Relaxed surfaces of GeSn2O4 (P42/mbc)

Miller indices refer to the conventional cell with roughly a = 8.4 Å, c = 5.8 Å. A slab's termination, or an adsorbate's site, needn't be the most stable one. Unless it was free, the lattice is the bulk crystal's, which may come from another functional.

A (110) slab (8 Ge, 32 O and 16 Sn atoms), relaxed in r2SCAN:
56
Lattice="5.7934 0 0 0 11.9286 0 0 0 25.9335" pbc="T T F"
Sn 2.897 7.557 7.51
Sn 0 10.336 7.51
O 1.448 8.946 8.039
O 4.345 8.946 8.039
Sn 2.897 0.605 8.607
Sn 0 5.359 8.607
O 2.897 2.805 8.834
O 0 3.159 8.834
O 2.897 7.579 9.711
O 0 10.313 9.711
O 1.438 1.088 10.003
O 4.355 1.088 10.003
Ge 1.448 2.982 10.045
Ge 4.345 2.982 10.045
O 1.459 4.876 10.003
O 4.335 4.876 10.003
O 0 7.76 10.034
Ge 1.448 8.946 9.955
Ge 4.345 8.946 9.955
O 2.897 10.133 10.034
Sn 0 0.159 11.165
Sn 2.897 5.805 11.165
O 0 2.834 11.364
O 2.897 3.13 11.364
O 1.448 8.946 11.826
O 4.345 8.946 11.826
Sn 0 7.766 12.774
Sn 2.897 10.127 12.774
Sn 2.897 1.802 13.16
Sn 0 4.162 13.16
O 1.448 2.982 14.108
O 4.345 2.982 14.108
O 2.897 8.799 14.569
O 0 9.094 14.569
Sn 2.897 6.124 14.768
Sn 0 11.769 14.768
O 2.897 1.795 15.899
O 0 4.169 15.899
O 1.459 7.052 15.931
O 4.335 7.052 15.931
Ge 1.448 8.946 15.888
Ge 4.345 8.946 15.888
O 1.438 10.841 15.931
O 4.355 10.841 15.931
Ge 1.448 2.982 15.978
Ge 4.345 2.982 15.978
O 0 1.615 16.222
O 2.897 4.349 16.222
O 0 8.769 17.099
O 2.897 9.124 17.099
Sn 0 6.569 17.326
Sn 2.897 11.323 17.326
O 1.448 2.982 17.895
O 4.345 2.982 17.895
Sn 0 1.593 18.423
Sn 2.897 4.371 18.423

A (111) slab (12 Ge, 48 O and 24 Sn atoms), relaxed in r2SCAN with the first 34 atoms held:
84
Lattice="10.2327 0 0 3.28 9.6928 0 0 0 27.313" pbc="T T F"
O 8.503 2.429 11.296
O 11.104 2.729 11.499
Sn 4.18 5.22 11.483
Sn 6.445 2.402 11.675
O 9.754 4.893 11.659
O 2.122 5.192 11.862
Sn 2.701 1.768 12.399
O 7.627 9.283 12.465
Ge 9.609 3.223 12.618
O 7.239 6.527 12.618
Ge 6.133 8.069 12.618
O 5.027 9.611 12.618
O 4.504 7.042 12.77
Sn 13.201 9.3 12.836
O 6.863 1.253 13.373
O 7.98 3.62 13.576
Sn 11.401 5.957 13.561
O 9.598 1.649 13.737
Sn 9.457 9.005 13.752
O 10.715 4.016 13.94
Sn 7.657 5.662 14.477
O 6.121 7.92 14.543
Ge 7.969 2.046 14.695
O 5.599 5.351 14.695
Ge 4.493 6.893 14.695
O 3.387 8.434 14.695
O 2.998 5.679 14.848
Sn 4.645 3.501 14.914
O 5.223 0.077 15.451
Sn 11.133 2.867 15.638
O 7.824 0.376 15.654
Sn 3.165 0.049 15.83
O 6.474 2.54 15.814
O 9.075 2.84 16.017
O 2.352 5.225 7.231
Sn 6.552 3.396 7.272
O 5.322 1.718 7.63
Sn 10.531 5.154 7.586
O 5.068 4.48 8.188
O 10.572 8.865 8.326
Sn 3.295 1.39 8.379
Ge 3.463 5.012 8.523
Ge 6.336 0.587 8.631
O 7.579 2.009 8.649
O 7.809 9.345 8.742
O 10.319 3.583 9.099
Sn 4.821 8.198 9.163
O 10.984 5.945 9.483
Sn 9.498 1.711 9.583
O 3.841 6.448 9.637
O 2.74 3.941 9.751
Sn 10.987 7.946 10.168
O 6.133 0.584 10.485
O 3.411 1.085 10.492
Ge 11.28 4.39 10.522
O 8.899 7.7 10.607
Ge 7.81 9.227 10.583
Sn 7.987 5.827 10.737
O 6.209 8.043 10.705
O 4.417 6.919 16.608
Sn 12.872 9.135 16.576
Ge 2.815 5.735 16.73
O 11.959 7.261 16.707
Ge 6.298 0.879 16.791
O 3.935 4.184 16.821
O 11.445 4.685 16.828
Sn 9.872 7.015 17.145
O 4.605 1.328 17.562
Sn 8.08 3.558 17.73
O 6.785 8.514 17.676
O 9.874 9.017 17.83
Sn 5.804 6.764 18.15
O 7.259 1.686 18.214
O 2.816 5.617 18.571
O 9.999 3.26 18.664
Ge 11.242 4.682 18.682
Ge 3.882 0.257 18.79
Sn 4.05 3.879 18.934
O 10.286 6.097 18.987
O 2.278 0.789 19.125
Sn 7.047 0.115 19.727
O 2.023 3.551 19.683
Sn 0.794 1.873 20.041
O 4.994 0.044 20.082

A (100) slab (8 Ge, 32 O and 16 Sn atoms), relaxed in r2SCAN:
56
Lattice="5.7934 0 0 0 8.4348 0 0 0 32.6196" pbc="T T F"
Sn 2.897 3.963 7.38
O 1.463 3.075 8.599
O 4.33 3.075 8.599
Sn 0 1.657 8.956
O 2.897 5.119 9.166
O 0 5.231 9.441
Ge 1.459 4.267 10.088
Ge 4.334 4.267 10.088
O 0 3.01 10.754
O 2.897 3.313 10.993
Sn 0 6.928 11.06
Sn 2.897 1.088 11.323
O 1.437 5.464 11.515
O 4.356 5.464 11.515
O 1.462 1.241 12.827
O 4.332 1.241 12.827
Sn 0 2.716 13.042
Sn 2.897 5.355 12.995
O 2.897 7.533 13.226
O 0 7.389 13.396
Ge 1.442 8.351 14.19
Ge 4.351 8.351 14.19
O 0 0.938 14.998
O 2.897 0.733 15.171
Sn 0 5.522 15.374
O 1.445 7.02 15.546
O 4.349 7.02 15.546
Sn 2.897 2.94 15.574
Sn 2.897 7.157 17.046
O 1.445 2.803 17.073
O 4.349 2.803 17.073
Sn 0 1.304 17.245
O 2.897 4.95 17.449
O 0 5.155 17.621
Ge 1.442 4.134 18.43
Ge 4.351 4.134 18.43
O 0 3.172 19.223
O 2.897 3.316 19.394
Sn 2.897 1.137 19.625
Sn 0 6.934 19.577
O 1.462 5.459 19.793
O 4.332 5.459 19.793
O 1.437 1.246 21.105
O 4.356 1.246 21.105
Sn 2.897 5.305 21.296
Sn 0 2.711 21.559
O 2.897 7.53 21.627
O 0 7.227 21.865
Ge 1.459 0.049 22.531
Ge 4.334 0.049 22.531
O 0 1.014 23.179
O 2.897 0.902 23.453
Sn 0 5.875 23.664
O 1.463 7.292 24.021
O 4.33 7.292 24.021
Sn 2.897 8.181 25.239

A (101) slab (12 Ge, 48 O and 24 Sn atoms), relaxed in r2SCAN with the first 28 atoms held:
84
Lattice="8.4348 0 0 0 10.2327 0 0 0 27.7377" pbc="T T F"
O 7.093 3.369 11.915
O 5.199 5.885 11.945
O 5.559 8.486 11.915
O 7.616 0.635 12.037
Sn 1.374 5.588 12.149
Sn 5.397 0.311 12.259
Ge 0 2.264 12.675
Ge 4.217 7.38 12.675
Sn 1.179 9.332 13.091
Sn 5.591 4.056 13.201
O 3.399 9.009 13.313
O 1.342 1.158 13.435
O 0.981 3.758 13.405
O 2.876 6.274 13.435
O 7.454 2.409 14.332
O 7.093 5.009 14.303
O 5.559 10.126 14.303
O 5.036 7.391 14.424
Sn 2.844 2.112 14.536
Sn 7.256 7.068 14.647
Ge 0 3.904 15.063
Ge 4.217 9.02 15.063
Sn 3.038 5.856 15.479
Sn 7.061 0.579 15.589
O 0.819 5.532 15.701
O 3.236 0.282 15.793
O 1.342 2.798 15.822
O 2.876 7.914 15.822
O 4.936 5.191 6.873
O 7.526 10.224 7.105
O 5.638 2.541 7.336
Sn 0.283 1.764 7.396
Sn 5.034 7.177 7.382
O 7.165 7.356 7.506
Sn 1.317 5.959 7.77
Ge 4.574 3.832 7.864
Ge 7.985 8.771 8.043
O 2.947 3.246 8.236
Sn 5.648 0.724 8.25
O 1.179 8.076 8.26
O 1.198 0.641 8.841
O 3.016 6.118 8.797
O 7.284 1.729 9.329
O 5.333 6.867 9.484
O 5.112 4.191 9.616
Sn 2.748 8.962 9.577
O 7.446 9.331 9.679
Sn 7.314 3.823 9.896
Ge 0.095 0.584 10.329
Sn 2.968 2.547 10.266
Ge 4.054 5.782 10.272
Sn 6.881 7.329 10.805
O 0.817 2.26 10.966
O 2.872 4.547 11.029
O 1.359 9.64 11.038
O 3.174 7.248 11.129
O 5.261 9.152 16.609
O 5.563 1.62 16.708
O 7.076 6.76 16.7
O 7.618 3.907 16.772
Sn 1.554 9.071 16.932
Ge 8.34 5.583 17.408
Ge 4.381 0.385 17.465
Sn 5.466 3.62 17.472
Sn 1.121 2.344 17.841
O 3.323 1.977 18.121
O 0.989 7.069 18.059
Sn 5.687 7.438 18.161
O 3.102 9.533 18.254
O 1.151 4.438 18.409
O 5.418 0.049 18.941
O 7.237 5.526 18.896
O 5.488 2.921 19.501
Sn 2.787 5.443 19.488
O 7.255 8.324 19.478
Ge 0.45 7.629 19.695
Ge 3.861 2.335 19.874
Sn 7.117 0.208 19.968
O 1.27 9.044 20.232
Sn 8.152 4.403 20.342
O 2.797 3.626 20.401
Sn 3.401 9.223 20.356
O 0.908 6.176 20.633
O 3.499 0.976 20.864

A (101) slab (20 Ge, 80 O and 40 Sn atoms), relaxed in r2SCAN with the first 28 atoms held:
140
Lattice="8.4348 0 0 0 10.2327 0 0 0 37.2886" pbc="T T F"
O 5.559 1.533 16.691
O 7.093 6.649 16.691
O 5.199 9.165 16.72
O 7.616 3.915 16.812
Sn 1.374 8.868 16.924
Sn 5.397 3.591 17.034
Ge 4.217 0.427 17.45
Ge 0 5.544 17.45
Sn 1.179 2.38 17.867
Sn 5.591 7.336 17.977
O 3.399 2.056 18.089
O 1.342 4.438 18.21
O 0.981 7.038 18.181
O 2.876 9.554 18.21
O 5.559 3.173 19.079
O 7.454 5.689 19.108
O 7.093 8.289 19.079
O 5.036 0.439 19.2
Sn 2.844 5.392 19.312
Sn 7.256 0.115 19.422
Ge 4.217 2.067 19.838
Ge 0 7.184 19.838
Sn 3.038 9.136 20.254
Sn 7.061 3.859 20.364
O 0.819 8.812 20.477
O 2.876 0.961 20.598
O 3.236 3.562 20.569
O 1.342 6.078 20.598
O 4.923 5.216 6.864
O 7.568 10.207 7.096
O 5.672 2.563 7.322
Sn 0.362 1.725 7.376
Sn 5.048 7.197 7.388
O 7.173 7.344 7.504
Sn 1.363 5.943 7.758
Ge 4.604 3.848 7.857
Ge 8.001 8.754 8.044
Sn 5.703 0.747 8.24
O 2.98 3.256 8.24
O 1.195 8.061 8.257
O 1.268 0.603 8.841
O 3.027 6.121 8.836
O 7.376 1.744 9.267
O 5.344 6.899 9.496
O 5.175 4.216 9.592
Sn 2.75 8.969 9.562
O 7.477 9.335 9.676
Sn 7.373 3.851 9.821
Ge 0.143 0.582 10.321
Sn 3.021 2.525 10.256
Ge 4.093 5.791 10.285
Sn 6.893 7.322 10.832
O 0.9 2.259 10.948
O 2.957 4.513 11.046
O 1.389 9.625 11.051
O 3.175 7.216 11.192
O 7.154 3.402 11.818
O 5.232 5.899 11.933
O 7.637 0.685 11.965
O 5.562 8.461 11.953
Sn 1.466 5.561 12.138
Sn 5.403 0.287 12.234
Ge 0.056 2.275 12.652
Ge 4.211 7.363 12.734
Sn 5.611 4.034 13.121
Sn 1.229 9.292 13.112
O 1.371 1.136 13.415
O 1 3.749 13.42
O 3.404 8.999 13.355
O 2.929 6.178 13.507
O 7.458 2.407 14.277
O 7.085 4.992 14.286
O 5.559 10.14 14.287
Sn 2.843 2.123 14.532
O 5.046 7.395 14.46
Sn 7.26 7.051 14.644
Ge 8.429 3.899 15.054
Ge 4.223 9.026 15.08
Sn 7.063 0.593 15.568
Sn 3.03 5.847 15.56
O 0.812 5.529 15.701
O 3.242 0.287 15.797
O 1.326 2.784 15.819
O 2.871 7.917 15.83
O 5.193 2.208 21.492
O 5.564 4.81 21.459
O 7.109 9.944 21.47
O 7.623 7.199 21.587
Sn 1.372 1.902 21.721
Sn 5.405 6.881 21.729
Ge 4.212 3.701 22.209
Ge 0.006 8.828 22.235
Sn 1.175 5.676 22.644
Sn 5.592 0.371 22.757
O 3.389 5.332 22.829
O 0.977 0.088 23.011
O 2.876 2.587 23.001
O 1.35 7.735 23.003
O 5.506 6.549 23.782
O 7.064 1.358 23.874
O 5.031 3.728 23.934
O 7.434 8.978 23.869
Sn 7.206 3.435 24.177
Sn 2.823 8.693 24.168
Ge 8.379 0.219 24.637
Ge 4.224 5.365 24.554
Sn 3.031 2.208 25.055
Sn 6.969 7.166 25.151
O 0.798 1.81 25.324
O 2.873 4.266 25.336
O 3.202 6.828 25.356
O 1.281 9.325 25.471
O 5.259 5.512 26.097
O 7.046 3.102 26.238
O 5.477 8.214 26.243
O 7.535 0.236 26.341
Sn 1.542 5.405 26.456
Ge 8.292 1.912 26.968
Ge 4.342 6.936 27.003
Sn 5.413 10.203 27.033
Sn 1.061 8.876 27.468
O 0.958 3.392 27.612
Sn 5.684 3.759 27.727
O 3.26 8.511 27.697
O 3.091 5.829 27.793
O 1.058 0.75 28.022
O 7.167 1.892 28.448
O 5.408 6.606 28.453
Sn 2.732 1.748 29.049
O 7.239 4.667 29.032
O 5.455 9.471 29.048
Ge 0.434 3.974 29.244
Ge 3.831 8.88 29.432
Sn 7.072 6.784 29.531
O 1.261 5.383 29.785
Sn 8.073 0.77 29.912
Sn 3.386 5.531 29.901
O 2.763 10.164 29.967
O 0.866 2.52 30.192
O 3.512 7.512 30.425

A (112) slab (16 Ge, 64 O and 32 Sn atoms), relaxed in r2SCAN with the first 40 atoms held:
112
Lattice="11.9286 0 0 0 13.261 0 0 0 24.803" pbc="T T F"
Sn 1.805 3.92 11.039
Sn 10.123 10.551 11.039
O 1.085 0.481 11.099
Ge 2.982 0.481 11.099
O 4.879 0.481 11.099
Ge 8.946 0.481 11.099
Ge 2.982 7.112 11.099
O 7.049 7.112 11.099
Ge 8.946 7.112 11.099
O 10.844 7.112 11.099
Sn 10.123 3.673 11.159
Sn 1.805 10.303 11.159
O 3.097 2.259 11.846
O 8.831 8.889 11.846
Sn 5.827 2.173 11.887
O 2.982 5.405 11.928
Sn 6.102 8.803 11.887
O 8.946 12.036 11.928
O 10.219 1.217 12.351
O 1.71 7.848 12.351
O 7.674 1.011 12.452
O 4.255 7.641 12.452
Sn 0.138 0.055 12.916
O 8.946 3.453 12.875
Sn 11.791 6.686 12.916
O 2.982 10.084 12.875
O 9.061 6.6 12.957
O 2.867 13.23 12.957
Sn 4.159 5.186 13.644
Sn 7.769 11.816 13.644
O 1.085 1.747 13.704
Ge 2.982 1.747 13.704
O 4.879 1.747 13.704
Ge 8.946 1.747 13.704
Ge 2.982 8.377 13.704
O 7.049 8.377 13.704
Ge 8.946 8.377 13.704
O 10.844 8.377 13.704
Sn 7.769 4.938 13.764
Sn 4.159 11.569 13.764
Sn 11.033 4.749 6.618
Sn 0.895 11.379 6.618
O 9.138 0.233 7.494
O 2.79 6.863 7.494
O 9.425 3.951 7.846
O 0.734 4.752 7.833
O 10.276 6.374 7.845
O 2.504 10.582 7.846
O 11.194 11.382 7.833
O 1.652 13.004 7.845
O 7.232 6.086 8.255
O 4.697 12.717 8.255
Sn 7.985 1.754 8.369
Sn 4.124 2.554 8.44
Sn 3.944 8.385 8.369
Sn 7.805 9.185 8.44
Ge 8.843 5.484 8.487
Ge 2.101 5.615 8.46
Ge 3.085 12.115 8.487
Ge 9.828 12.245 8.46
O 3.035 4.197 9.138
O 8.893 10.828 9.138
Sn 0.581 1.159 9.156
Sn 11.347 7.789 9.156
O 2.8 1.39 9.46
O 9.128 8.021 9.46
O 7.544 0.19 9.858
O 4.385 6.82 9.858
Sn 6.052 5.562 9.984
O 1.592 6.338 10.016
Sn 5.877 12.192 9.984
O 10.337 12.969 10.016
O 9.048 2.144 10.181
O 2.88 8.774 10.181
O 8.903 5.382 10.312
O 3.026 12.012 10.312
O 2.938 3.477 14.491
O 8.99 10.107 14.491
O 8.845 0.084 14.622
O 3.084 6.715 14.622
O 7.556 2.52 14.787
Sn 0.088 3.297 14.819
O 4.373 9.151 14.787
Sn 11.841 9.927 14.819
O 10.349 2.038 14.945
O 1.58 8.669 14.945
O 3.164 0.838 15.343
O 8.765 7.468 15.343
Sn 5.383 1.069 15.647
Sn 6.546 7.7 15.647
O 9 4.661 15.665
O 2.929 11.292 15.665
Ge 8.065 3.244 16.343
Ge 2.879 3.374 16.316
Ge 3.863 9.874 16.343
Ge 9.049 10.005 16.316
Sn 9.908 0.474 16.434
Sn 10.088 6.304 16.363
Sn 2.02 7.104 16.434
Sn 1.841 12.935 16.363
O 1.268 2.772 16.548
O 10.661 9.403 16.548
O 4.312 2.485 16.958
O 6.699 4.107 16.97
O 3.461 4.907 16.957
O 7.616 9.115 16.958
O 5.23 10.737 16.97
O 8.468 11.538 16.957
O 8.755 1.995 17.309
O 3.174 8.626 17.309
Sn 5.069 4.11 18.185
Sn 6.859 10.74 18.185

A (221) slab (16 Ge, 64 O and 32 Sn atoms), relaxed in r2SCAN with the first 50 atoms held:
112
Lattice="11.9286 0 0 5.9643 13.0317 0 0 0 27.2928" pbc="T T F"
Sn 11.791 4.171 11.274
O 2.982 5.788 11.297
Ge 2.982 2.344 11.658
O 7.049 2.344 11.658
Ge 8.946 2.344 11.658
O 10.844 2.344 11.658
Sn 11.791 0.518 12.041
O 8.946 11.932 12.019
O 9.061 0.474 12.126
O 4.255 3.685 12.218
Sn 7.769 10.211 12.198
O 1.71 3.579 12.423
Sn 16.088 10.085 12.443
O 8.831 6.79 12.515
Sn 6.102 6.746 12.6
O 14.911 8.364 12.622
Ge 2.982 4.92 12.984
O 7.049 4.92 12.984
Ge 8.946 4.92 12.984
O 10.844 4.92 12.984
O 2.982 1.476 13.345
Sn 6.102 3.093 13.367
O 8.831 3.05 13.452
O 13.638 6.26 13.544
Sn 10.123 12.786 13.524
O 4.255 6.155 13.749
O 9.061 9.365 13.841
Sn 13.734 12.66 13.769
Sn 11.791 9.322 13.926
O 14.911 10.939 13.948
O 7.049 7.495 14.309
Ge 8.946 7.495 14.309
O 10.844 7.495 14.309
Ge 14.911 7.495 14.309
O 2.982 4.051 14.67
Sn 11.791 5.669 14.693
Sn 1.805 2.33 14.85
O 9.061 5.625 14.778
O 4.255 8.836 14.87
Sn 10.123 2.204 15.094
O 13.638 8.73 15.074
O 8.831 11.941 15.166
O 8.946 0.483 15.274
Sn 6.102 11.897 15.251
O 7.049 10.071 15.635
Ge 8.946 10.071 15.635
O 10.844 10.071 15.635
Ge 14.911 10.071 15.635
O 14.911 6.627 15.996
Sn 6.102 8.244 16.019
Sn 9.953 11.939 7.477
O 8.815 10.215 7.7
O 16.283 10.123 8.191
Sn 17.029 12.191 8.259
Sn 4.943 8.125 8.378
O 2.807 0.391 8.606
O 14.955 12.139 8.651
Sn 1.585 2.049 8.81
O 13.04 10.103 8.898
O 6.704 8.765 9.185
Ge 8.022 9.888 9.191
Ge 14.749 10.262 9.184
O 10.384 11.746 9.531
Sn 6.492 1.642 9.772
O 15.207 8.499 9.771
O 8.742 1.642 9.921
O 2.965 3.206 9.962
O 7.601 11.426 9.981
Sn 4.365 4.718 10.14
Ge 9.021 12.719 10.329
O 16.8 12.799 10.275
O 13 12.767 10.378
Ge 14.889 12.86 10.364
Sn 9.658 7.182 10.618
O 8.969 9.137 10.596
Sn 12.033 10.907 10.562
O 1.607 1.197 10.819
O 14.835 10.966 10.901
O 4.153 1.036 11.058
Sn 13.779 7.566 11.056
O 9.09 4.239 11.27
O 8.803 8.176 16.023
Sn 4.114 4.849 16.237
O 13.74 11.379 16.235
O 3.058 1.449 16.392
O 16.286 11.218 16.474
Sn 5.859 1.508 16.731
O 8.924 3.278 16.696
Sn 8.235 5.233 16.675
Ge 8.969 12.586 16.929
O 10.857 12.68 16.915
O 7.057 12.648 17.018
Ge 14.836 12.728 16.964
Sn 13.528 7.697 17.152
O 10.292 0.989 17.312
O 14.928 9.209 17.331
O 9.151 10.773 17.372
O 2.685 3.916 17.522
Sn 11.401 10.773 17.521
O 7.509 0.669 17.761
Ge 3.144 2.153 18.108
Ge 9.871 2.527 18.102
O 11.189 3.65 18.108
O 4.853 2.312 18.395
Sn 16.308 10.366 18.483
O 2.938 0.275 18.642
O 15.086 12.024 18.686
Sn 12.95 4.29 18.915
Sn 0.864 0.224 19.034
O 1.609 2.292 19.102
O 9.078 2.2 19.593
Sn 7.94 0.476 19.816

A (201) slab (16 Ge, 64 O and 32 Sn atoms), relaxed in r2SCAN:
112
Lattice="8.4348 0 0 0 14.3317 0 0 0 28.383" pbc="T T F"
O 7.481 1.319 7.201
O 5.171 8.485 7.201
Sn 6.031 2.512 8.007
Sn 6.622 9.677 8.007
Sn 7.145 6.084 8.475
Sn 5.507 13.25 8.475
Ge 8.384 0.822 8.623
Ge 4.268 7.988 8.623
O 1.002 2.395 8.785
O 5.021 6.277 8.814
O 3.216 9.561 8.785
O 7.631 13.443 8.814
O 7.198 4.022 8.887
O 5.454 11.188 8.887
Sn 3.152 5.085 9.186
O 2.729 7.127 9.207
Sn 1.066 12.251 9.186
O 1.489 14.293 9.207
O 7.245 1.664 9.877
O 5.407 8.83 9.877
Sn 2.747 1.53 10.023
Sn 1.47 8.696 10.023
Ge 0.059 3.311 10.085
O 0.994 4.944 10.147
Ge 4.158 10.477 10.085
O 3.223 12.11 10.147
O 7.312 6.489 10.521
O 5.341 13.655 10.521
O 1.229 2.359 11.265
O 2.989 9.525 11.265
Sn 6.886 0.254 11.605
O 7.579 3.972 11.634
Sn 5.766 7.42 11.605
O 5.073 11.138 11.634
Ge 0.132 5.696 11.651
Ge 4.086 12.861 11.651
Sn 5.391 3.722 11.825
Sn 7.261 10.888 11.825
O 3.131 0.181 11.897
O 1.086 7.347 11.897
O 5.475 1.679 12.216
O 7.177 8.845 12.216
O 1.401 4.916 12.796
O 2.817 12.082 12.796
O 7.495 6.414 13.128
O 5.157 13.58 13.128
Ge 4.168 0.888 13.346
Sn 1.21 2.89 13.282
Ge 0.05 8.054 13.346
Sn 3.008 10.056 13.282
O 3.38 2.63 13.432
O 0.838 9.796 13.432
Sn 2.859 6.253 13.482
Sn 1.359 13.419 13.482
O 5.535 4.042 13.867
O 7.117 11.208 13.867
O 2.9 0.081 14.516
O 1.317 7.246 14.516
Sn 7.076 5.035 14.901
Sn 5.576 12.201 14.901
O 5.055 1.493 14.951
Ge 4.267 3.235 15.037
O 7.597 8.659 14.951
Ge 8.385 10.401 15.037
Sn 7.225 1.232 15.101
Sn 5.427 8.398 15.101
O 3.278 4.875 15.255
O 0.94 12.04 15.255
O 5.618 6.373 15.587
O 7.034 13.539 15.587
O 2.96 2.444 16.167
O 1.257 9.61 16.167
O 5.304 3.942 16.486
O 7.349 11.108 16.486
Sn 3.044 0.401 16.558
Sn 1.174 7.567 16.558
O 0.856 0.151 16.749
Ge 4.349 5.593 16.732
O 3.362 7.317 16.749
Ge 8.303 12.759 16.732
Sn 1.549 3.869 16.778
Sn 2.668 11.035 16.778
O 7.206 1.764 17.118
O 5.446 8.93 17.118
O 3.094 4.8 17.862
O 1.123 11.966 17.862
O 5.212 6.344 18.236
O 7.44 13.51 18.236
Ge 8.376 0.812 18.298
Ge 4.277 7.978 18.298
Sn 5.688 2.593 18.36
Sn 6.964 9.759 18.36
O 1.19 2.459 18.506
O 3.027 9.625 18.506
O 6.946 4.162 19.176
Sn 7.369 6.204 19.197
O 5.706 11.328 19.176
Sn 5.283 13.37 19.197
O 1.237 0.101 19.496
O 2.981 7.267 19.496
O 7.433 1.728 19.598
O 0.804 5.012 19.569
O 5.219 8.894 19.598
O 3.414 12.178 19.569
Ge 0.05 3.301 19.76
Ge 4.167 10.467 19.76
Sn 2.927 5.204 19.908
Sn 1.29 12.37 19.908
Sn 2.404 1.611 20.376
Sn 1.813 8.777 20.376
O 0.954 2.804 21.182
O 3.263 9.97 21.182
